Relaxed structures from a DFT study of Rh on Mo's site at the 1/2⟨111⟩ edge dislocation in Mo (Im-3m)

They can include metastable forms and reference structures, such as a clean host or a free molecule. Learned potentials proposed many of the starting structures, and made any amorphous part.

The defect in the dipole's cell (Mo608Rh), relaxed in PBEsol with the first 428 atoms held:
609
Lattice="39.4671 0 0 0.48 30.9928 -2.5555 0 0 7.6665" pbc="T T T"
Mo 0.737 15.525 -1.279
Mo 19.166 15.548 -1.276
Mo 3.352 15.666 -1.283
Mo 16.553 15.688 -1.271
Mo 5.978 15.79 -1.285
Mo 13.926 15.808 -1.269
Mo 8.623 15.868 -1.281
Mo 11.278 15.875 -1.274
Mo 3.249 20.169 -1.292
Mo 16.651 20.191 -1.264
Mo 5.921 20.255 -1.288
Mo 8.605 20.305 -1.281
Mo 11.294 20.31 -1.274
Mo 13.979 20.27 -1.267
Mo 3.116 24.606 -1.279
Mo 16.776 24.633 -1.279
Mo 5.853 24.684 -1.278
Mo 8.585 24.732 -1.278
Mo 11.314 24.739 -1.277
Mo 14.043 24.704 -1.277
Mo 39.632 28.833 -1.274
Mo 19.711 28.874 -1.284
Mo 2.982 28.958 -1.275
Mo 16.897 29.002 -1.282
Mo 5.782 29.067 -1.276
Mo 8.563 29.141 -1.276
Mo 14.105 29.103 -1.283
Mo 11.332 29.156 -1.281
Mo 7.921 9.15 -0.061
Mo 0.536 0.027 -0.001
Mo 17.433 0.123 -0.001
Mo 3.369 0.162 -0.002
Mo 6.193 0.287 -0.003
Mo 14.602 0.259 -0.001
Mo 8.998 0.365 -0.001
Mo 11.792 0.355 -0.001
Mo 26 4.092 0.002
Mo 28.751 4.053 -0.001
Mo 31.499 4.063 -0.003
Mo 34.255 4.121 -0.004
Mo 23.237 4.174 0.003
Mo 37.024 4.211 -0.005
Mo 0.342 4.321 -0.009
Mo 20.457 4.281 0.006
Mo 3.151 4.448 -0.015
Mo 17.654 4.41 0.012
Mo 6.005 4.602 -0.018
Mo 14.806 4.567 0.015
Mo 11.882 4.737 0
Mo 8.942 4.756 -0.001
Mo 26.061 8.509 -0.007
Mo 28.769 8.474 -0.003
Mo 31.477 8.481 0.001
Mo 34.185 8.527 0.005
Mo 23.36 8.578 -0.009
Mo 36.887 8.604 0.007
Mo 20.668 8.673 -0.008
Mo 39.581 8.703 0.005
Mo 2.783 8.817 0
Mo 17.996 8.785 -0.003
Mo 15.368 8.926 0.015
Mo 5.402 8.957 -0.021
Mo 10.372 9.237 0.008
Mo 36.768 13.08 0.011
Mo 20.845 13.179 -0.012
Mo 39.395 13.207 0.009
Mo 2.541 13.349 0.006
Mo 18.233 13.32 -0.008
Mo 5.145 13.5 0.004
Mo 15.631 13.474 -0.004
Mo 7.76 13.626 0.002
Mo 13.021 13.609 -0.001
Mo 10.391 13.67 0
Mo 2.426 17.883 -0.013
Mo 18.353 17.864 0.012
Mo 5.066 17.995 -0.012
Mo 15.719 17.981 0.014
Mo 7.724 18.072 -0.007
Mo 10.396 18.096 0.002
Mo 13.065 18.064 0.01
Mo 2.286 22.367 -0.008
Mo 15.813 22.448 0.007
Mo 18.508 22.36 0.006
Mo 4.986 22.452 -0.007
Mo 7.693 22.509 -0.004
Mo 10.401 22.529 0.001
Mo 13.109 22.507 0.004
Mo 2.124 26.756 0.004
Mo 18.688 26.756 -0.007
Mo 4.898 26.854 0.002
Mo 7.657 26.924 0.001
Mo 10.407 26.95 0
Mo 13.156 26.926 -0.003
Mo 15.914 26.857 -0.004
Mo 35.763 30.797 -0.001
Mo 21.696 30.924 -0.001
Mo 38.594 30.931 -0.001
Mo 12.836 9.119 0.058
Mo 4.847 6.682 1.25
Mo 7.726 6.818 1.226
Mo 30.587 1.847 1.276
Mo 25.041 1.926 1.281
Mo 27.819 1.855 1.279
Mo 33.362 1.905 1.274
Mo 22.242 2.038 1.281
Mo 36.157 2.006 1.274
Mo 38.969 2.127 1.272
Mo 19.421 2.17 1.283
Mo 2.33 2.26 1.269
Mo 16.58 2.319 1.285
Mo 5.179 2.408 1.269
Mo 8.033 2.543 1.271
Mo 13.721 2.477 1.281
Mo 10.875 2.571 1.279
Mo 25.12 6.316 1.276
Mo 27.85 6.268 1.276
Mo 30.578 6.262 1.276
Mo 33.309 6.298 1.277
Mo 22.385 6.396 1.278
Mo 36.044 6.367 1.277
Mo 19.643 6.496 1.283
Mo 38.785 6.46 1.275
Mo 2.066 6.567 1.267
Mo 16.886 6.612 1.296
Mo 14.068 6.742 1.31
Mo 11.056 6.852 1.3
Mo 27.882 10.699 1.27
Mo 30.571 10.69 1.277
Mo 33.258 10.725 1.284
Mo 22.534 10.842 1.262
Mo 25.2 10.752 1.264
Mo 35.934 10.801 1.29
Mo 38.594 10.906 1.29
Mo 1.764 11.03 1.288
Mo 19.887 10.957 1.265
Mo 17.268 11.093 1.27
Mo 4.369 11.178 1.281
Mo 14.681 11.264 1.281
Mo 6.945 11.353 1.271
Mo 12.107 11.42 1.286
Mo 9.524 11.462 1.274
Mo 20.036 15.499 1.276
Mo 1.608 15.573 1.275
Mo 17.425 15.642 1.284
Mo 4.225 15.71 1.271
Mo 6.857 15.822 1.271
Mo 14.804 15.772 1.287
Mo 9.509 15.879 1.276
Mo 12.163 15.86 1.284
Mo 1.477 20.097 1.264
Mo 4.138 20.201 1.263
Mo 14.872 20.248 1.29
Mo 17.538 20.157 1.291
Mo 6.814 20.276 1.27
Mo 9.502 20.311 1.276
Mo 12.19 20.302 1.284
Mo 1.288 24.542 1.279
Mo 4.029 24.635 1.277
Mo 17.689 24.604 1.276
Mo 6.765 24.704 1.276
Mo 9.495 24.739 1.278
Mo 12.223 24.732 1.278
Mo 14.953 24.684 1.278
Mo 20.653 28.828 1.27
Mo 1.106 28.876 1.282
Mo 3.917 28.997 1.28
Mo 17.833 28.961 1.272
Mo 6.712 29.097 1.28
Mo 12.255 29.145 1.275
Mo 15.033 29.074 1.272
Mo 9.486 29.154 1.278
Mo 37.95 4.246 2.55
Mo 1.275 4.361 2.545
Mo 4.096 4.495 2.539
Mo 6.971 4.659 2.537
Mo 26.964 8.493 2.55
Mo 21.564 8.639 2.547
Mo 24.26 8.552 2.547
Mo 6.254 9.014 2.521
Mo 8.748 9.203 2.507
Mo 21.718 13.135 2.542
Mo 19.102 13.271 2.546
Mo 0.676 17.796 2.544
Mo 3.303 17.923 2.542
Mo 5.95 18.025 2.544
Mo 3.185 22.398 2.547
Mo 5.887 22.475 2.549
Mo 19.617 26.718 2.547
Mo 1.48 0.072 2.554
Mo 18.378 0.075 2.554
Mo 4.312 0.206 2.554
Mo 15.544 0.216 2.554
Mo 7.13 0.321 2.553
Mo 12.727 0.331 2.556
Mo 9.93 0.373 2.554
Mo 24.16 4.143 2.558
Mo 26.917 4.074 2.557
Mo 29.666 4.051 2.554
Mo 32.417 4.078 2.552
Mo 35.176 4.148 2.552
Mo 21.386 4.243 2.561
Mo 18.592 4.365 2.566
Mo 15.761 4.51 2.57
Mo 12.871 4.684 2.567
Mo 9.923 4.78 2.555
Mo 29.671 8.472 2.554
Mo 32.38 8.492 2.558
Mo 35.087 8.55 2.561
Mo 37.787 8.635 2.562
Mo 1.008 8.739 2.56
Mo 18.882 8.746 2.551
Mo 3.665 8.86 2.552
Mo 16.235 8.876 2.562
Mo 13.665 9.045 2.599
Mo 11.18 9.222 2.593
Mo 37.646 13.12 2.566
Mo 0.801 13.253 2.564
Mo 3.409 13.399 2.561
Mo 16.498 13.422 2.551
Mo 6.015 13.547 2.559
Mo 13.892 13.569 2.553
Mo 8.635 13.652 2.557
Mo 11.269 13.661 2.556
Mo 19.227 17.82 2.566
Mo 16.6 17.945 2.569
Mo 13.952 18.041 2.567
Mo 8.614 18.086 2.55
Mo 11.287 18.092 2.56
Mo 16.712 22.421 2.562
Mo 8.596 22.52 2.553
Mo 11.304 22.526 2.557
Mo 14.012 22.491 2.56
Mo 39.732 26.682 2.562
Mo 3.05 26.791 2.558
Mo 16.837 26.826 2.55
Mo 5.819 26.882 2.557
Mo 8.574 26.938 2.556
Mo 11.323 26.948 2.554
Mo 14.074 26.907 2.552
Mo 36.706 30.841 2.555
Mo 22.642 30.876 2.555
Mo 39.539 30.976 2.555
Mo 28.742 1.844 3.833
Mo 25.969 1.896 3.836
Mo 31.511 1.86 3.83
Mo 34.292 1.935 3.829
Mo 23.177 1.997 3.836
Mo 37.092 2.045 3.829
Mo 20.364 2.124 3.837
Mo 0.443 2.17 3.827
Mo 3.277 2.308 3.824
Mo 17.53 2.267 3.84
Mo 14.674 2.425 3.839
Mo 6.132 2.458 3.825
Mo 8.98 2.568 3.826
Mo 11.822 2.555 3.837
Mo 26.031 6.296 3.831
Mo 28.759 6.262 3.831
Mo 31.488 6.269 3.831
Mo 34.22 6.318 3.832
Mo 23.297 6.366 3.832
Mo 36.957 6.397 3.832
Mo 0.233 6.494 3.828
Mo 20.558 6.461 3.835
Mo 2.987 6.605 3.816
Mo 17.809 6.572 3.845
Mo 5.788 6.724 3.801
Mo 8.73 6.847 3.791
Mo 26.093 10.73 3.821
Mo 28.778 10.691 3.827
Mo 31.467 10.697 3.834
Mo 34.152 10.747 3.842
Mo 23.421 10.809 3.817
Mo 36.823 10.834 3.845
Mo 20.767 10.916 3.819
Mo 39.476 10.945 3.845
Mo 18.138 11.045 3.824
Mo 2.636 11.076 3.842
Mo 5.231 11.236 3.833
Mo 15.54 11.203 3.832
Mo 7.805 11.399 3.826
Mo 12.967 11.376 3.841
Mo 10.387 11.468 3.835
Mo 39.334 15.478 3.833
Mo 2.48 15.62 3.828
Mo 18.296 15.595 3.837
Mo 15.679 15.732 3.841
Mo 5.101 15.752 3.825
Mo 7.739 15.848 3.828
Mo 13.045 15.837 3.841
Mo 10.394 15.881 3.835
Mo 2.362 20.134 3.819
Mo 18.423 20.121 3.846
Mo 5.028 20.23 3.821
Mo 15.762 20.221 3.846
Mo 7.709 20.293 3.827
Mo 10.398 20.313 3.834
Mo 13.085 20.288 3.841
Mo 2.202 24.575 3.833
Mo 18.602 24.572 3.83
Mo 4.942 24.661 3.832
Mo 7.675 24.72 3.832
Mo 10.405 24.741 3.833
Mo 13.133 24.72 3.833
Mo 15.864 24.66 3.832
Mo 38.689 28.789 3.839
Mo 2.045 28.918 3.836
Mo 18.771 28.919 3.827
Mo 4.851 29.034 3.835
Mo 15.964 29.04 3.828
Mo 7.638 29.122 3.835
Mo 13.179 29.128 3.829
Mo 10.409 29.159 3.832
Mo 15.018 6.695 3.86
Mo 12.106 6.833 3.881
Mo 19.324 0.027 5.11
Mo 2.425 0.117 5.11
Mo 5.254 0.248 5.109
Mo 16.488 0.17 5.109
Mo 8.065 0.348 5.109
Mo 13.663 0.298 5.111
Mo 10.86 0.369 5.109
Mo 25.081 4.116 5.113
Mo 27.834 4.061 5.111
Mo 30.582 4.054 5.108
Mo 33.335 4.097 5.107
Mo 22.313 4.207 5.115
Mo 36.099 4.179 5.106
Mo 19.526 4.322 5.119
Mo 38.878 4.283 5.103
Mo 2.211 4.403 5.099
Mo 5.047 4.546 5.093
Mo 16.71 4.458 5.126
Mo 13.843 4.626 5.127
Mo 7.948 4.712 5.099
Mo 10.895 4.772 5.108
Mo 25.16 8.528 5.103
Mo 27.866 8.482 5.106
Mo 30.574 8.474 5.11
Mo 33.283 8.508 5.114
Mo 22.462 8.607 5.102
Mo 35.988 8.576 5.117
Mo 19.774 8.708 5.104
Mo 38.685 8.668 5.117
Mo 1.898 8.776 5.114
Mo 17.114 8.829 5.112
Mo 4.54 8.907 5.101
Mo 14.512 8.981 5.139
Mo 7.095 9.082 5.061
Mo 9.574 9.234 5.087
Mo 22.594 13.093 5.096
Mo 19.972 13.224 5.099
Mo 38.521 13.163 5.121
Mo 1.672 13.3 5.119
Mo 4.277 13.45 5.115
Mo 17.365 13.37 5.104
Mo 14.762 13.523 5.107
Mo 6.886 13.59 5.114
Mo 12.146 13.64 5.111
Mo 9.513 13.667 5.112
Mo 1.55 17.84 5.099
Mo 17.478 17.906 5.124
Mo 4.184 17.96 5.098
Mo 14.837 18.013 5.123
Mo 6.836 18.051 5.101
Mo 9.504 18.094 5.109
Mo 12.177 18.081 5.118
Mo 1.388 22.334 5.103
Mo 4.085 22.426 5.103
Mo 17.611 22.392 5.118
Mo 6.79 22.494 5.105
Mo 9.499 22.527 5.11
Mo 12.207 22.519 5.113
Mo 14.913 22.471 5.117
Mo 1.196 26.72 5.116
Mo 3.974 26.824 5.113
Mo 17.761 26.792 5.105
Mo 6.739 26.905 5.112
Mo 9.491 26.947 5.111
Mo 12.239 26.94 5.108
Mo 14.993 26.884 5.107
Mo 23.587 30.829 5.11
Mo 37.65 30.886 5.111
Mo 20.75 30.972 5.11
Mo 12.011 9.179 5.168
Mo 6.746 6.771 6.35
Mo 29.665 1.842 6.388
Mo 26.895 1.872 6.391
Mo 32.435 1.88 6.385
Mo 24.11 1.959 6.391
Mo 35.223 1.969 6.385
Mo 21.304 2.08 6.392
Mo 38.03 2.085 6.383
Mo 1.385 2.214 6.382
Mo 18.477 2.218 6.394
Mo 4.227 2.357 6.38
Mo 15.628 2.372 6.396
Mo 7.084 2.505 6.384
Mo 12.77 2.521 6.391
Mo 9.927 2.575 6.386
Mo 24.209 6.34 6.387
Mo 26.94 6.28 6.386
Mo 29.668 6.26 6.387
Mo 32.398 6.281 6.387
Mo 35.132 6.341 6.387
Mo 21.472 6.427 6.389
Mo 37.871 6.428 6.387
Mo 1.149 6.53 6.381
Mo 18.727 6.533 6.397
Mo 3.913 6.644 6.367
Mo 15.956 6.653 6.412
Mo 13.098 6.794 6.433
Mo 9.837 6.851 6.375
Mo 26.987 10.712 6.378
Mo 29.674 10.688 6.385
Mo 32.363 10.709 6.392
Mo 24.31 10.779 6.374
Mo 35.044 10.772 6.399
Mo 21.649 10.878 6.373
Mo 37.71 10.868 6.401
Mo 0.888 10.987 6.401
Mo 19.011 11 6.377
Mo 3.505 11.125 6.396
Mo 16.403 11.146 6.383
Mo 6.089 11.297 6.385
Mo 13.826 11.325 6.396
Mo 8.665 11.438 6.381
Mo 11.248 11.452 6.396
Mo 29.682 19.528 -1.28
Mo 27.106 19.634 -1.293
Mo 32.258 19.621 -1.266
Mo 24.533 19.798 -1.283
Mo 34.833 19.775 -1.275
Mo 37.432 19.929 -1.287
Mo 21.934 19.953 -1.272
Mo 0.594 20.058 -1.291
Mo 19.306 20.083 -1.266
Mo 27.974 24.141 -1.335
Mo 25.056 24.307 -1.313
Mo 22.263 24.427 -1.296
Mo 37.091 24.398 -1.26
Mo 19.515 24.539 -1.283
Mo 39.842 24.508 -1.275
Mo 28.261 28.432 -1.284
Mo 31.089 28.423 -1.272
Mo 33.94 28.544 -1.273
Mo 25.409 28.568 -1.284
Mo 22.547 28.732 -1.287
Mo 36.799 28.698 -1.27
Mo 31.366 24.131 -1.22
Mo 34.294 24.285 -1.243
Mo 28.874 21.778 -0.08
Mo 26.409 21.957 -0.059
Mo 28.786 12.911 -0.006
Mo 31.459 12.916 0.003
Mo 26.12 12.959 -0.014
Mo 34.122 12.979 0.01
Mo 23.473 13.056 -0.016
Mo 28.802 17.346 -0.002
Mo 31.441 17.342 -0.008
Mo 26.183 17.44 0.002
Mo 34.054 17.466 -0.003
Mo 23.575 17.578 0
Mo 36.66 17.607 -0.005
Mo 20.97 17.727 0.007
Mo 39.269 17.75 -0.01
Mo 33.802 21.998 0.037
Mo 23.834 22.126 -0.014
Mo 36.405 22.145 0.005
Mo 21.189 22.255 0
Mo 39.063 22.263 -0.005
Mo 30.155 26.187 0.006
Mo 27.227 26.294 -0.013
Mo 33.108 26.349 0.017
Mo 24.311 26.493 -0.022
Mo 35.984 26.513 0.018
Mo 21.482 26.635 -0.014
Mo 38.802 26.643 0.009
Mo 30.145 30.621 0
Mo 27.352 30.663 -0.003
Mo 32.941 30.679 0.002
Mo 24.535 30.781 -0.002
Mo 31.298 21.804 0.138
Mo 25.997 24.271 1.224
Mo 27.909 15.143 1.269
Mo 30.563 15.126 1.278
Mo 25.268 15.229 1.266
Mo 33.215 15.183 1.284
Mo 35.845 15.296 1.282
Mo 22.647 15.358 1.27
Mo 38.462 15.432 1.279
Mo 30.552 19.529 1.265
Mo 27.974 19.601 1.281
Mo 25.393 19.741 1.268
Mo 33.12 19.663 1.295
Mo 35.697 19.832 1.275
Mo 22.804 19.906 1.279
Mo 20.185 20.042 1.288
Mo 38.307 19.973 1.267
Mo 29.034 24.064 1.271
Mo 32.401 24.186 1.339
Mo 35.24 24.326 1.305
Mo 23.186 24.389 1.254
Mo 38.012 24.436 1.288
Mo 20.429 24.503 1.27
Mo 29.205 28.412 1.274
Mo 26.362 28.514 1.271
Mo 32.037 28.45 1.284
Mo 34.896 28.598 1.284
Mo 23.498 28.681 1.269
Mo 37.747 28.745 1.285
Mo 27.007 12.938 2.544
Mo 24.353 13.019 2.54
Mo 37.528 17.657 2.549
Mo 27.213 21.922 2.463
Mo 24.697 22.076 2.531
Mo 0.492 22.298 2.549
Mo 25.271 26.435 2.533
Mo 22.421 26.59 2.539
Mo 29.677 12.907 2.552
Mo 32.348 12.933 2.562
Mo 35.006 13.009 2.566
Mo 29.68 17.335 2.553
Mo 27.051 17.393 2.552
Mo 32.311 17.382 2.555
Mo 24.441 17.527 2.555
Mo 34.923 17.509 2.552
Mo 21.839 17.679 2.56
Rh 29.683 21.67 2.551
Mo 32.154 21.904 2.646
Mo 34.666 22.053 2.579
Mo 22.078 22.214 2.554
Mo 37.284 22.187 2.555
Mo 19.404 22.326 2.56
Mo 28.207 26.226 2.551
Mo 31.137 26.216 2.558
Mo 34.077 26.411 2.578
Mo 36.927 26.558 2.57
Mo 28.285 30.638 2.554
Mo 31.073 30.631 2.556
Mo 25.477 30.736 2.553
Mo 33.878 30.714 2.557
Mo 28.795 15.128 3.827
Mo 31.449 15.138 3.836
Mo 26.145 15.192 3.822
Mo 34.093 15.217 3.84
Mo 23.519 15.312 3.825
Mo 36.718 15.34 3.837
Mo 20.905 15.451 3.83
Mo 28.812 19.535 3.842
Mo 31.39 19.591 3.826
Mo 26.245 19.679 3.813
Mo 33.972 19.721 3.84
Mo 23.669 19.855 3.833
Mo 36.562 19.882 3.828
Mo 21.06 19.998 3.841
Mo 39.182 20.016 3.821
Mo 30.298 24.064 3.839
Mo 26.946 24.2 3.773
Mo 24.112 24.35 3.805
Mo 21.343 24.467 3.821
Mo 38.926 24.473 3.839
Mo 30.146 28.409 3.836
Mo 27.314 28.465 3.826
Mo 32.988 28.494 3.838
Mo 24.452 28.626 3.826
Mo 35.849 28.649 3.841
Mo 21.598 28.781 3.825
Mo 33.349 24.251 3.887
Mo 36.167 24.362 3.856
Mo 28.07 21.817 4.969
Mo 27.895 12.92 5.101
Mo 30.568 12.909 5.111
Mo 25.235 12.988 5.096
Mo 33.236 12.952 5.119
Mo 35.887 13.044 5.122
Mo 27.919 17.349 5.114
Mo 30.558 17.343 5.108
Mo 33.179 17.426 5.105
Mo 25.31 17.481 5.11
Mo 22.706 17.628 5.113
Mo 35.79 17.558 5.107
Mo 38.397 17.704 5.102
Mo 20.1 17.774 5.12
Mo 25.564 22.019 5.074
Mo 35.529 22.101 5.124
Mo 22.957 22.171 5.105
Mo 38.173 22.227 5.109
Mo 20.299 22.29 5.114
Mo 29.19 26.19 5.104
Mo 32.119 26.278 5.124
Mo 26.239 26.369 5.093
Mo 23.364 26.543 5.092
Mo 35.036 26.465 5.131
Mo 37.867 26.601 5.123
Mo 20.548 26.678 5.1
Mo 29.214 30.624 5.111
Mo 32.005 30.649 5.113
Mo 26.415 30.697 5.108
Mo 34.819 30.755 5.112
Mo 30.495 21.774 5.181
Mo 32.96 21.935 5.171
Mo 29.679 15.117 6.386
Mo 27.026 15.165 6.379
Mo 32.332 15.158 6.393
Mo 24.393 15.268 6.38
Mo 34.969 15.255 6.394
Mo 21.776 15.403 6.383
Mo 37.59 15.385 6.391
